Relaxed structures from a DFT study of an adlayer of atomic P on Al/Co-terminated CoAl(110)

They can include metastable forms and reference structures, such as a clean host or a free molecule. Learned potentials proposed many of the starting structures, and made any amorphous part.

A slab (Al32Co32P8), relaxed in rev-vdW-DF2 with the first 32 atoms held:
72
Lattice="9.8332 0 0 -3.2777 9.2708 0 0 0 22.5" pbc="T T F"
Al 0 0 6
Co 2.458 0 6
Al 4.917 0 6
Co 7.375 0 6
Co -0.819 2.318 6
Al 1.639 2.318 6
Co 4.097 2.318 6
Al 6.555 2.318 6
Al -1.639 4.635 6
Co 0.819 4.635 6
Al 3.278 4.635 6
Co 5.736 4.635 6
Co -2.458 6.953 6
Al 0 6.953 6
Co 2.458 6.953 6
Al 4.917 6.953 6
Co 0.819 1.159 8.007
Al 3.278 1.159 8.007
Co 5.736 1.159 8.007
Al 8.194 1.159 8.007
Al 0 3.477 8.007
Co 2.458 3.477 8.007
Al 4.917 3.477 8.007
Co 7.375 3.477 8.007
Co -0.819 5.794 8.007
Al 1.639 5.794 8.007
Co 4.097 5.794 8.007
Al 6.555 5.794 8.007
Al -1.639 8.112 8.007
Co 0.819 8.112 8.007
Al 3.278 8.112 8.007
Co 5.736 8.112 8.007
Al -0.001 0.003 9.993
Co 2.462 0.004 10.039
Co -0.823 2.327 10.025
Al 1.643 2.328 10.01
Co 4.091 2.314 10.046
Al 6.568 2.312 9.983
Co 0.816 4.636 10.046
Al 3.273 4.633 10.008
Co 5.739 4.635 10.032
Al 8.193 4.636 9.984
Co -2.458 6.949 10.018
Al 4.912 6.948 9.999
Al -0.006 6.958 9.983
Co 2.459 6.955 10.043
Al 1.643 9.266 9.989
Co 4.092 9.269 10.032
Co 5.805 1.146 12.038
Co 0.847 1.192 11.989
Al 4.952 3.443 12.001
Co -0.883 5.844 12.009
Co 5.717 8.064 11.977
Al 3.331 1.138 12.084
Al 8.264 1.112 12.097
Al 0 3.455 12.08
Co 2.485 3.489 12.138
Co 7.397 3.464 12.063
Al 1.64 5.798 12.051
Co 4.086 5.783 12.082
Al 6.553 5.797 12.101
Al -1.696 8.148 12.097
Co 0.8 8.09 12.055
Al 3.275 8.109 12.129
P 6.425 2.401 13.748
P 0.098 6.84 13.743
P 4.913 0.016 13.756
P 1.747 1.914 13.815
P -1.507 4.597 13.753
P 4.912 7.098 13.756
P 3.831 4.485 13.881
P 1.591 4.162 14.163

A slab (Al32Co32P8), relaxed in rev-vdW-DF2 with the first 32 atoms held:
72
Lattice="9.8332 0 0 -3.2777 9.2708 0 0 0 22.5" pbc="T T F"
Al 0 0 6
Co 2.458 0 6
Al 4.917 0 6
Co 7.375 0 6
Co -0.819 2.318 6
Al 1.639 2.318 6
Co 4.097 2.318 6
Al 6.555 2.318 6
Al -1.639 4.635 6
Co 0.819 4.635 6
Al 3.278 4.635 6
Co 5.736 4.635 6
Co -2.458 6.953 6
Al 0 6.953 6
Co 2.458 6.953 6
Al 4.917 6.953 6
Co 0.819 1.159 8.007
Al 3.278 1.159 8.007
Co 5.736 1.159 8.007
Al 8.194 1.159 8.007
Al 0 3.477 8.007
Co 2.458 3.477 8.007
Al 4.917 3.477 8.007
Co 7.375 3.477 8.007
Co -0.819 5.794 8.007
Al 1.639 5.794 8.007
Co 4.097 5.794 8.007
Al 6.555 5.794 8.007
Al -1.639 8.112 8.007
Co 0.819 8.112 8.007
Al 3.278 8.112 8.007
Co 5.736 8.112 8.007
Al 4.91 0.001 10.011
Co 7.37 0.004 10.024
Al 1.642 2.324 9.977
Co 4.092 2.329 10.031
Al 6.558 2.316 9.991
Co 9.012 2.311 10.018
Al -1.638 4.633 10.006
Co 0.823 4.646 10.04
Al 3.272 4.645 9.994
Co 5.733 4.635 10.036
Co -2.444 6.944 10.032
Al 4.913 6.949 9.987
Al -0.005 6.958 10.032
Al -3.271 9.261 9.976
Co -0.816 9.261 10.021
Co 2.449 6.956 10.052
Co 0.864 1.188 11.94
Co 5.762 1.194 12.008
Al -0.018 3.482 12.041
Co 7.338 3.45 12.008
Co 5.741 8.063 11.959
Al 8.285 1.094 12.083
Al 3.275 1.166 12.059
Co 2.431 3.479 12.061
Al 4.867 3.51 12.071
Co -0.842 5.756 12.144
Al 1.617 5.816 12.088
Co 4.073 5.815 12.087
Al 6.515 5.783 12.067
Al -1.687 8.138 12.126
Al 3.304 8.144 12.063
Co 0.763 8.178 12.152
P 1.539 2.229 13.703
P 4.985 7.082 13.72
P 3.107 4.745 13.78
P 0.156 6.826 13.808
P 1.967 9.148 13.85
P 7.843 4.772 13.855
P 5.491 2.161 14.055
P 7.717 2.49 14.051

A slab (Al32Co32P8), relaxed in rev-vdW-DF2 with the first 32 atoms held:
72
Lattice="9.8332 0 0 -3.2777 9.2708 0 0 0 22.5" pbc="T T F"
Al 0 0 6
Co 2.458 0 6
Al 4.917 0 6
Co 7.375 0 6
Co -0.819 2.318 6
Al 1.639 2.318 6
Co 4.097 2.318 6
Al 6.555 2.318 6
Al -1.639 4.635 6
Co 0.819 4.635 6
Al 3.278 4.635 6
Co 5.736 4.635 6
Co -2.458 6.953 6
Al 0 6.953 6
Co 2.458 6.953 6
Al 4.917 6.953 6
Co 0.819 1.159 8.007
Al 3.278 1.159 8.007
Co 5.736 1.159 8.007
Al 8.194 1.159 8.007
Al 0 3.477 8.007
Co 2.458 3.477 8.007
Al 4.917 3.477 8.007
Co 7.375 3.477 8.007
Co -0.819 5.794 8.007
Al 1.639 5.794 8.007
Co 4.097 5.794 8.007
Al 6.555 5.794 8.007
Al -1.639 8.112 8.007
Co 0.819 8.112 8.007
Al 3.278 8.112 8.007
Co 5.736 8.112 8.007
Al 0 0 9.985
Co 2.458 0 10.044
Al 4.916 0 9.985
Co 7.375 0 10.044
Co -0.82 2.318 10.044
Al 1.639 2.318 9.985
Co 4.097 2.318 10.044
Al 6.555 2.318 9.985
Al -1.639 4.636 9.985
Co 0.819 4.636 10.044
Al 3.277 4.636 9.985
Co 5.736 4.636 10.044
Co -2.459 6.953 10.044
Al 0 6.953 9.985
Co 2.458 6.953 10.044
Al 4.916 6.953 9.985
Co 0.819 1.159 12.036
Co 5.735 1.16 12.036
Co 2.458 3.477 12.036
Co 7.374 3.477 12.036
Co -0.82 5.795 12.036
Co 4.097 5.794 12.036
Co 0.818 8.113 12.036
Co 5.736 8.112 12.036
Al 3.277 1.159 12.113
Al 8.194 1.159 12.113
Al -0.001 3.477 12.113
Al 4.916 3.477 12.113
Al 1.638 5.795 12.113
Al 6.555 5.795 12.113
Al -1.64 8.113 12.113
Al 3.277 8.113 12.113
P -0.001 0.001 13.762
P 1.635 2.321 13.762
P 6.555 2.319 13.762
P -1.637 4.634 13.762
P 3.277 4.636 13.762
P -0.001 6.954 13.762
P 4.912 6.956 13.762
P 1.641 9.269 13.762

A slab (Al32Co32P10), relaxed in rev-vdW-DF2 with the first 32 atoms held:
74
Lattice="9.8332 0 0 -3.2777 9.2708 0 0 0 22.5" pbc="T T F"
Al 0 0 6
Co 2.458 0 6
Al 4.917 0 6
Co 7.375 0 6
Co -0.819 2.318 6
Al 1.639 2.318 6
Co 4.097 2.318 6
Al 6.555 2.318 6
Al -1.639 4.635 6
Co 0.819 4.635 6
Al 3.278 4.635 6
Co 5.736 4.635 6
Co -2.458 6.953 6
Al 0 6.953 6
Co 2.458 6.953 6
Al 4.917 6.953 6
Co 0.819 1.159 8.007
Al 3.278 1.159 8.007
Co 5.736 1.159 8.007
Al 8.194 1.159 8.007
Al 0 3.477 8.007
Co 2.458 3.477 8.007
Al 4.917 3.477 8.007
Co 7.375 3.477 8.007
Co -0.819 5.794 8.007
Al 1.639 5.794 8.007
Co 4.097 5.794 8.007
Al 6.555 5.794 8.007
Al -1.639 8.112 8.007
Co 0.819 8.112 8.007
Al 3.278 8.112 8.007
Co 5.736 8.112 8.007
Al 0.01 0.005 10.019
Co 2.461 0 10.024
Al 1.629 2.313 10.02
Co 4.092 2.328 10.039
Al 6.552 2.319 9.983
Co 9.011 2.318 10.023
Co 0.819 4.632 10.026
Al 3.273 4.635 10.017
Co 5.729 4.632 10.037
Al 8.188 4.633 9.976
Co -2.458 6.956 10.026
Al 0.006 6.955 9.976
Co 2.465 6.957 10.037
Al 4.921 6.954 10.017
Al 1.642 9.269 9.983
Co 4.102 9.261 10.039
Al 3.302 1.159 11.988
Al 8.17 1.16 11.986
Al -0.024 3.469 12.038
Co -0.819 5.794 11.988
Al 1.637 5.788 12.03
Al 6.556 5.801 12.028
Al -1.615 8.12 12.038
Co 5.736 1.159 12.054
Co 2.427 3.471 12.075
Al 4.936 3.474 12.075
Co 7.374 3.468 12.069
Co 4.096 5.794 12.064
Co 0.821 8.121 12.069
Al 3.259 8.114 12.076
Co 5.768 8.118 12.075
Co 0.819 1.159 12.184
P 8.065 4.785 13.739
P 0.124 6.807 13.739
P 4.724 0.16 13.766
P 6.75 2.157 13.766
P 9.391 0.362 13.882
P 2.079 1.954 13.883
P 1.86 4.238 14.149
P 4.058 4.676 14.117
P 4.136 6.907 14.119
P 6.336 7.348 14.148

A slab (Al32Co32P10), relaxed in rev-vdW-DF2 with the first 32 atoms held:
74
Lattice="9.8332 0 0 -3.2777 9.2708 0 0 0 22.5" pbc="T T F"
Al 0 0 6
Co 2.458 0 6
Al 4.917 0 6
Co 7.375 0 6
Co -0.819 2.318 6
Al 1.639 2.318 6
Co 4.097 2.318 6
Al 6.555 2.318 6
Al -1.639 4.635 6
Co 0.819 4.635 6
Al 3.278 4.635 6
Co 5.736 4.635 6
Co -2.458 6.953 6
Al 0 6.953 6
Co 2.458 6.953 6
Al 4.917 6.953 6
Co 0.819 1.159 8.007
Al 3.278 1.159 8.007
Co 5.736 1.159 8.007
Al 8.194 1.159 8.007
Al 0 3.477 8.007
Co 2.458 3.477 8.007
Al 4.917 3.477 8.007
Co 7.375 3.477 8.007
Co -0.819 5.794 8.007
Al 1.639 5.794 8.007
Co 4.097 5.794 8.007
Al 6.555 5.794 8.007
Al -1.639 8.112 8.007
Co 0.819 8.112 8.007
Al 3.278 8.112 8.007
Co 5.736 8.112 8.007
Al 0.004 0 10.016
Co 2.458 0.003 10.025
Al 4.923 0.002 9.976
Co 7.382 0.004 10.037
Co -0.814 2.307 10.039
Al 1.649 2.323 10.019
Co 4.1 2.318 10.023
Al 6.559 2.316 9.983
Co 0.817 4.635 10.024
Al 3.268 4.631 10.019
Co 5.731 4.646 10.038
Al 8.19 4.637 9.983
Co 7.368 6.95 10.037
Al -0.006 6.951 9.977
Co 2.458 6.95 10.026
Al 4.913 6.953 10.017
Al 3.302 1.166 12.038
Al -0.024 3.477 11.987
Al 4.94 3.475 11.985
Al 1.615 5.787 12.039
Al -1.637 8.118 12.031
Co 0.819 8.113 11.987
Al 3.277 8.106 12.029
Co 0.851 1.165 12.074
Co 5.738 1.166 12.069
Al 8.175 1.161 12.075
Co 7.375 3.476 12.056
Co -0.822 5.787 12.068
Co 4.065 5.788 12.075
Al 6.574 5.792 12.076
Co 5.737 8.112 12.063
Co 2.459 3.476 12.183
P -0.124 7.098 13.739
P 1.77 9.121 13.74
P 6.354 2.483 13.768
P -1.44 4.471 13.768
P 1.198 2.683 13.884
P 3.721 4.271 13.883
P 1.421 0.401 14.148
P 3.494 6.555 14.147
P 5.693 6.997 14.118
P 5.777 9.231 14.117

A slab (Al32Co32P10), relaxed in rev-vdW-DF2 with the first 32 atoms held:
74
Lattice="9.8332 0 0 -3.2777 9.2708 0 0 0 22.5" pbc="T T F"
Al 0 0 6
Co 2.458 0 6
Al 4.917 0 6
Co 7.375 0 6
Co -0.819 2.318 6
Al 1.639 2.318 6
Co 4.097 2.318 6
Al 6.555 2.318 6
Al -1.639 4.635 6
Co 0.819 4.635 6
Al 3.278 4.635 6
Co 5.736 4.635 6
Co -2.458 6.953 6
Al 0 6.953 6
Co 2.458 6.953 6
Al 4.917 6.953 6
Co 0.819 1.159 8.007
Al 3.278 1.159 8.007
Co 5.736 1.159 8.007
Al 8.194 1.159 8.007
Al 0 3.477 8.007
Co 2.458 3.477 8.007
Al 4.917 3.477 8.007
Co 7.375 3.477 8.007
Co -0.819 5.794 8.007
Al 1.639 5.794 8.007
Co 4.097 5.794 8.007
Al 6.555 5.794 8.007
Al -1.639 8.112 8.007
Co 0.819 8.112 8.007
Al 3.278 8.112 8.007
Co 5.736 8.112 8.007
Al 0.01 0.005 10.019
Co 2.461 0 10.024
Al 1.629 2.313 10.019
Co 4.092 2.328 10.039
Al 6.552 2.32 9.983
Co 9.011 2.317 10.023
Co 0.819 4.632 10.025
Al 3.273 4.635 10.017
Co 5.729 4.632 10.037
Al 8.188 4.633 9.976
Co -2.458 6.957 10.026
Al 0.006 6.955 9.977
Co 2.464 6.957 10.038
Al 4.921 6.954 10.017
Al 1.642 9.269 9.983
Co 4.103 9.26 10.038
Al 3.303 1.159 11.986
Al 8.171 1.16 11.983
Al -0.024 3.469 12.038
Co -0.82 5.793 11.988
Al 1.637 5.788 12.03
Al 6.555 5.801 12.028
Al -1.615 8.12 12.039
Co 5.737 1.16 12.053
Co 2.426 3.47 12.076
Al 4.935 3.475 12.076
Co 7.373 3.469 12.07
Co 4.096 5.795 12.063
Co 0.821 8.12 12.071
Al 3.259 8.115 12.077
Co 5.769 8.119 12.077
Co 0.82 1.16 12.183
P 8.059 4.789 13.742
P 0.125 6.805 13.741
P 4.723 0.165 13.767
P 6.755 2.151 13.767
P 9.391 0.367 13.881
P 2.08 1.955 13.882
P 1.86 4.241 14.149
P 4.059 4.679 14.117
P 4.145 6.911 14.115
P 6.345 7.35 14.149

A slab (Al32Co32P10), relaxed in rev-vdW-DF2 with the first 32 atoms held:
74
Lattice="9.8332 0 0 -3.2777 9.2708 0 0 0 22.5" pbc="T T F"
Al 0 0 6
Co 2.458 0 6
Al 4.917 0 6
Co 7.375 0 6
Co -0.819 2.318 6
Al 1.639 2.318 6
Co 4.097 2.318 6
Al 6.555 2.318 6
Al -1.639 4.635 6
Co 0.819 4.635 6
Al 3.278 4.635 6
Co 5.736 4.635 6
Co -2.458 6.953 6
Al 0 6.953 6
Co 2.458 6.953 6
Al 4.917 6.953 6
Co 0.819 1.159 8.007
Al 3.278 1.159 8.007
Co 5.736 1.159 8.007
Al 8.194 1.159 8.007
Al 0 3.477 8.007
Co 2.458 3.477 8.007
Al 4.917 3.477 8.007
Co 7.375 3.477 8.007
Co -0.819 5.794 8.007
Al 1.639 5.794 8.007
Co 4.097 5.794 8.007
Al 6.555 5.794 8.007
Al -1.639 8.112 8.007
Co 0.819 8.112 8.007
Al 3.278 8.112 8.007
Co 5.736 8.112 8.007
Co 2.459 0.005 10.038
Al 4.926 0.003 10.005
Co 7.377 -0.001 10.035
Co -0.819 2.318 10.026
Al 1.641 2.33 10.001
Co 4.095 2.32 10.045
Al 6.556 2.308 10.005
Co 0.812 4.641 10.034
Al 3.267 4.629 10.001
Co 5.731 4.633 10.038
Al 8.185 4.636 9.989
Al 4.923 6.946 9.991
Al -0.004 6.962 9.989
Co 2.458 6.952 10.026
Co 7.37 6.957 10.036
Al -3.269 9.267 9.991
Al 3.312 1.143 12.015
Al 8.231 1.125 11.997
Al 4.943 3.449 12.016
Al -0.025 3.486 12.033
Al 1.621 5.815 12.034
Co -0.903 5.852 12.018
Al 3.322 8.09 11.995
Co 0.843 1.182 12.06
Co 2.413 3.509 12.119
Co 7.357 3.478 12.076
Co 4.084 5.765 12.061
Al 6.539 5.785 12.103
Al -1.635 8.13 12.104
Co 0.813 8.128 12.075
Co 5.792 8.072 12.085
Co 5.755 1.145 12.167
P 9.661 0.15 13.778
P -1.509 4.585 13.764
P 0.086 6.851 13.764
P 4.714 7.068 13.778
P 1.911 1.913 13.864
P 7.082 2.161 13.872
P 3.751 4.513 13.863
P 1.962 8.825 13.872
P 1.501 4.155 14.141
P 4.87 1.77 14.217

A slab (Al32Co32P12), relaxed in rev-vdW-DF2 with the first 32 atoms held:
76
Lattice="9.8332 0 0 -3.2777 9.2708 0 0 0 22.5" pbc="T T F"
Al 0 0 6
Co 2.458 0 6
Al 4.917 0 6
Co 7.375 0 6
Co -0.819 2.318 6
Al 1.639 2.318 6
Co 4.097 2.318 6
Al 6.555 2.318 6
Al -1.639 4.635 6
Co 0.819 4.635 6
Al 3.278 4.635 6
Co 5.736 4.635 6
Co -2.458 6.953 6
Al 0 6.953 6
Co 2.458 6.953 6
Al 4.917 6.953 6
Co 0.819 1.159 8.007
Al 3.278 1.159 8.007
Co 5.736 1.159 8.007
Al 8.194 1.159 8.007
Al 0 3.477 8.007
Co 2.458 3.477 8.007
Al 4.917 3.477 8.007
Co 7.375 3.477 8.007
Co -0.819 5.794 8.007
Al 1.639 5.794 8.007
Co 4.097 5.794 8.007
Al 6.555 5.794 8.007
Al -1.639 8.112 8.007
Co 0.819 8.112 8.007
Al 3.278 8.112 8.007
Co 5.736 8.112 8.007
Al 0.01 0.002 9.99
Co 2.458 0 10.044
Co 7.375 0 10.025
Co -0.82 2.318 10.042
Al 1.64 2.308 9.99
Co 4.098 2.318 10.038
Al 6.554 2.328 9.991
Co 0.82 4.636 10.025
Al 3.288 4.637 9.991
Co 5.736 4.635 10.045
Al 8.185 4.634 9.991
Al 4.918 6.944 9.991
Co -2.459 6.953 10.038
Al -0.001 6.963 9.99
Co 2.459 6.953 10.042
Al 1.629 9.269 9.99
Co 5.76 1.142 12.021
Al 8.193 1.159 12.033
Al 0 3.477 12.033
Co 2.434 3.494 12.022
Co -0.795 5.777 12.022
Al 1.639 5.793 12.033
Al 3.278 8.112 12.033
Co 5.712 8.129 12.022
Co 0.819 1.159 12.116
Al 3.281 1.163 12.08
Al 4.913 3.473 12.082
Co 7.373 3.476 12.119
Co 4.097 5.792 12.119
Al 6.558 5.798 12.082
Al -1.642 8.108 12.08
Co 0.82 8.112 12.115
P 4.924 0.066 13.789
P 1.7 2.346 13.789
P 6.494 2.288 13.792
P 3.27 4.567 13.793
P -1.632 4.702 13.791
P -0.059 6.925 13.789
P 4.978 6.981 13.792
P 6.549 9.205 13.79
P 3.445 1.395 14.986
P 4.748 3.238 14.99
P 6.725 6.032 14.99
P -1.805 7.876 14.986

A slab (Al32Co32P12), relaxed in rev-vdW-DF2 with the first 32 atoms held:
76
Lattice="9.8332 0 0 -3.2777 9.2708 0 0 0 22.5" pbc="T T F"
Al 0 0 6
Co 2.458 0 6
Al 4.917 0 6
Co 7.375 0 6
Co -0.819 2.318 6
Al 1.639 2.318 6
Co 4.097 2.318 6
Al 6.555 2.318 6
Al -1.639 4.635 6
Co 0.819 4.635 6
Al 3.278 4.635 6
Co 5.736 4.635 6
Co -2.458 6.953 6
Al 0 6.953 6
Co 2.458 6.953 6
Al 4.917 6.953 6
Co 0.819 1.159 8.007
Al 3.278 1.159 8.007
Co 5.736 1.159 8.007
Al 8.194 1.159 8.007
Al 0 3.477 8.007
Co 2.458 3.477 8.007
Al 4.917 3.477 8.007
Co 7.375 3.477 8.007
Co -0.819 5.794 8.007
Al 1.639 5.794 8.007
Co 4.097 5.794 8.007
Al 6.555 5.794 8.007
Al -1.639 8.112 8.007
Co 0.819 8.112 8.007
Al 3.278 8.112 8.007
Co 5.736 8.112 8.007
Al 0.01 0.006 9.985
Al 4.922 0 10.011
Co 7.373 0.001 10.04
Al 1.639 2.322 10.009
Co 4.093 2.321 10.043
Al 6.557 2.313 10.011
Co 9.013 2.317 10.03
Co 0.814 4.639 10.027
Al 3.274 4.633 10.009
Co 5.737 4.639 10.029
Al 8.186 4.636 9.987
Al 4.914 6.942 9.985
Al -0.004 6.961 9.986
Co 2.459 6.954 10.03
Co 7.371 6.956 10.025
Co -0.823 9.268 10.029
Al 3.306 1.13 12
Al 8.214 1.141 12.024
Al -0.006 3.477 12.019
Al 4.954 3.459 12
Co -0.822 5.798 12.011
Al 1.637 5.8 12.019
Al 3.301 8.099 12.024
Co 5.731 8.116 11.998
Co 0.822 1.181 12.091
Co 2.441 3.489 12.124
Co 7.364 3.508 12.085
Co 4.077 5.783 12.091
Al 6.551 5.811 12.075
Al -1.656 8.112 12.075
Co 0.786 8.111 12.085
Co 5.73 1.161 12.168
P -1.659 4.703 13.788
P -0.068 6.952 13.79
P 4.949 7.005 13.788
P 6.517 9.224 13.789
P 1.944 1.865 13.889
P 7.085 2.198 13.898
P 3.809 4.498 13.889
P 1.929 8.807 13.899
P 4.886 1.756 14.225
P 1.632 4.062 14.201
P 6.712 6.051 14.992
P -1.827 7.882 14.992

A slab (Al32Co32P12), relaxed in rev-vdW-DF2 with the first 32 atoms held:
76
Lattice="9.8332 0 0 -3.2777 9.2708 0 0 0 22.5" pbc="T T F"
Al 0 0 6
Co 2.458 0 6
Al 4.917 0 6
Co 7.375 0 6
Co -0.819 2.318 6
Al 1.639 2.318 6
Co 4.097 2.318 6
Al 6.555 2.318 6
Al -1.639 4.635 6
Co 0.819 4.635 6
Al 3.278 4.635 6
Co 5.736 4.635 6
Co -2.458 6.953 6
Al 0 6.953 6
Co 2.458 6.953 6
Al 4.917 6.953 6
Co 0.819 1.159 8.007
Al 3.278 1.159 8.007
Co 5.736 1.159 8.007
Al 8.194 1.159 8.007
Al 0 3.477 8.007
Co 2.458 3.477 8.007
Al 4.917 3.477 8.007
Co 7.375 3.477 8.007
Co -0.819 5.794 8.007
Al 1.639 5.794 8.007
Co 4.097 5.794 8.007
Al 6.555 5.794 8.007
Al -1.639 8.112 8.007
Co 0.819 8.112 8.007
Al 3.278 8.112 8.007
Co 5.736 8.112 8.007
Co 2.476 -0.001 10.022
Al 4.916 0.001 10.036
Al 9.827 0.005 9.983
Co -0.804 2.318 10.018
Al 1.662 2.307 9.998
Co 4.117 2.316 10.037
Al 6.566 2.343 9.99
Co 0.827 4.622 10.024
Al 3.277 4.619 9.992
Al 8.192 4.635 9.982
Co 5.725 4.651 10.027
Al -0.004 6.946 10.032
Co 7.352 6.93 9.998
Al 4.907 6.968 9.989
Co 7.36 0.009 10.056
Co 2.442 6.957 10.051
Al -1.726 8.093 11.888
Al 3.351 1.119 12.025
Al 8.234 1.188 12.04
Al 0.018 3.459 12.014
Al 1.633 5.749 12.014
Co 4.054 5.834 12.02
Al 3.217 8.141 12.027
Co 0.805 1.18 12.076
Co 5.865 1.335 12.095
Co 2.46 3.414 12.135
Al 4.924 3.523 12.077
Co 7.437 3.521 12.054
Co -0.88 5.727 12.063
Al 6.512 5.814 12.062
Co 5.723 8.152 12.123
Co 0.568 7.893 12.355
P 5.024 0.029 13.649
P 1.755 2.177 13.843
P 6.604 2.455 13.827
P 3.324 4.665 13.774
P 8.066 4.714 13.848
P 4.837 6.942 13.781
P -3.077 9.138 13.8
P 0.169 6.232 14.032
P -0.799 8.249 14.165
P 3.373 0.871 15.003
P 5.084 3.766 14.996
P 6.321 5.648 15.015

A slab (Al32Co32P12), relaxed in rev-vdW-DF2 with the first 32 atoms held:
76
Lattice="9.8332 0 0 -3.2777 9.2708 0 0 0 22.5" pbc="T T F"
Al 0 0 6
Co 2.458 0 6
Al 4.917 0 6
Co 7.375 0 6
Co -0.819 2.318 6
Al 1.639 2.318 6
Co 4.097 2.318 6
Al 6.555 2.318 6
Al -1.639 4.635 6
Co 0.819 4.635 6
Al 3.278 4.635 6
Co 5.736 4.635 6
Co -2.458 6.953 6
Al 0 6.953 6
Co 2.458 6.953 6
Al 4.917 6.953 6
Co 0.819 1.159 8.007
Al 3.278 1.159 8.007
Co 5.736 1.159 8.007
Al 8.194 1.159 8.007
Al 0 3.477 8.007
Co 2.458 3.477 8.007
Al 4.917 3.477 8.007
Co 7.375 3.477 8.007
Co -0.819 5.794 8.007
Al 1.639 5.794 8.007
Co 4.097 5.794 8.007
Al 6.555 5.794 8.007
Al -1.639 8.112 8.007
Co 0.819 8.112 8.007
Al 3.278 8.112 8.007
Co 5.736 8.112 8.007
Co -0.82 2.318 10.002
Al 1.638 2.32 9.988
Co 4.097 2.318 10.007
Al 6.556 2.315 9.987
Al -1.63 4.64 9.99
Co 0.83 4.638 10.033
Al 3.284 4.637 10.017
Co 5.742 4.644 10.025
Al 0.001 6.95 10.019
Co -2.458 6.953 10.027
Al 4.915 6.957 10.019
Co -0.825 9.262 10.025
Al 1.632 9.27 10.017
Co 4.087 9.269 10.033
Al 6.546 9.266 9.99
Co 2.458 6.953 10.058
Al 8.21 1.149 12.008
Co 0.811 1.163 11.975
Al 3.28 1.161 11.981
Al -0.016 3.486 12.008
Al 4.914 3.475 11.981
Co 7.383 3.472 11.974
Al 1.649 5.789 12.013
Al 6.539 5.813 12.009
Al -1.623 8.093 12.009
Al 3.267 8.117 12.013
Co 5.751 1.173 12.051
Co 2.444 3.463 12.051
Co -0.84 5.77 12.141
Co 4.118 5.787 12.137
Co 0.798 8.119 12.137
Co 5.756 8.136 12.14
P 7.802 4.807 13.858
P 0.26 6.596 13.887
P 4.657 7.31 13.887
P -2.886 9.098 13.859
P 0.551 2.088 14.023
P 7.642 2.546 14.021
P 2.75 4.698 14.025
P 2.167 9.208 14.025
P 5.428 2.182 14.104
P 2.765 2.453 14.103
P 4.977 5.124 14.195
P -0.059 8.782 14.195

A slab (Al32Co32P13), relaxed in rev-vdW-DF2 with the first 32 atoms held:
77
Lattice="9.8332 0 0 -3.2777 9.2708 0 0 0 22.5" pbc="T T F"
Al 0 0 6
Co 2.458 0 6
Al 4.917 0 6
Co 7.375 0 6
Co -0.819 2.318 6
Al 1.639 2.318 6
Co 4.097 2.318 6
Al 6.555 2.318 6
Al -1.639 4.635 6
Co 0.819 4.635 6
Al 3.278 4.635 6
Co 5.736 4.635 6
Co -2.458 6.953 6
Al 0 6.953 6
Co 2.458 6.953 6
Al 4.917 6.953 6
Co 0.819 1.159 8.007
Al 3.278 1.159 8.007
Co 5.736 1.159 8.007
Al 8.194 1.159 8.007
Al 0 3.477 8.007
Co 2.458 3.477 8.007
Al 4.917 3.477 8.007
Co 7.375 3.477 8.007
Co -0.819 5.794 8.007
Al 1.639 5.794 8.007
Co 4.097 5.794 8.007
Al 6.555 5.794 8.007
Al -1.639 8.112 8.007
Co 0.819 8.112 8.007
Al 3.278 8.112 8.007
Co 5.736 8.112 8.007
Al 4.918 -0.001 9.969
Co 7.383 0.005 10.034
Al 1.647 2.312 10.013
Co 4.099 2.324 10.033
Al 6.562 2.324 9.972
Co 9.017 2.302 10.026
Co 0.835 4.637 10.026
Al 3.281 4.638 10.037
Co 5.728 4.644 10.031
Al 8.193 4.636 9.964
Al -0.004 6.944 9.972
Co 2.456 6.944 10.034
Al 4.914 6.955 10.019
Co 7.364 6.958 10.031
Co -0.825 9.267 10.033
Al 6.554 9.267 10.037
Al 3.297 1.145 12.032
Co 5.742 1.199 11.995
Al 0.026 3.458 11.966
Al 4.909 3.49 12.046
Co 7.409 3.483 11.993
Co -0.815 5.76 11.993
Al -1.653 8.115 12.045
Co 0.782 8.092 11.995
Al 3.275 8.114 11.99
Al 8.225 1.148 12.103
Co 0.842 1.166 12.083
Co 2.46 3.453 12.082
Al 1.659 5.768 12.102
Co 4.111 5.815 12.096
Al 6.553 5.795 12.053
Co 5.724 8.091 12.094
P 6.54 2.356 13.701
P -1.623 4.624 13.746
P -0.037 6.951 13.7
P 1.784 9.168 13.685
P 4.768 4.96 14.129
P 6.751 7.754 14.127
P 1.848 0.716 14.176
P 0.082 1.986 14.161
P 3.222 2.657 14.175
P 1.435 3.899 14.159
P 3.369 6.654 14.192
P 4.696 8.52 14.191
P 6.643 5.73 15.035
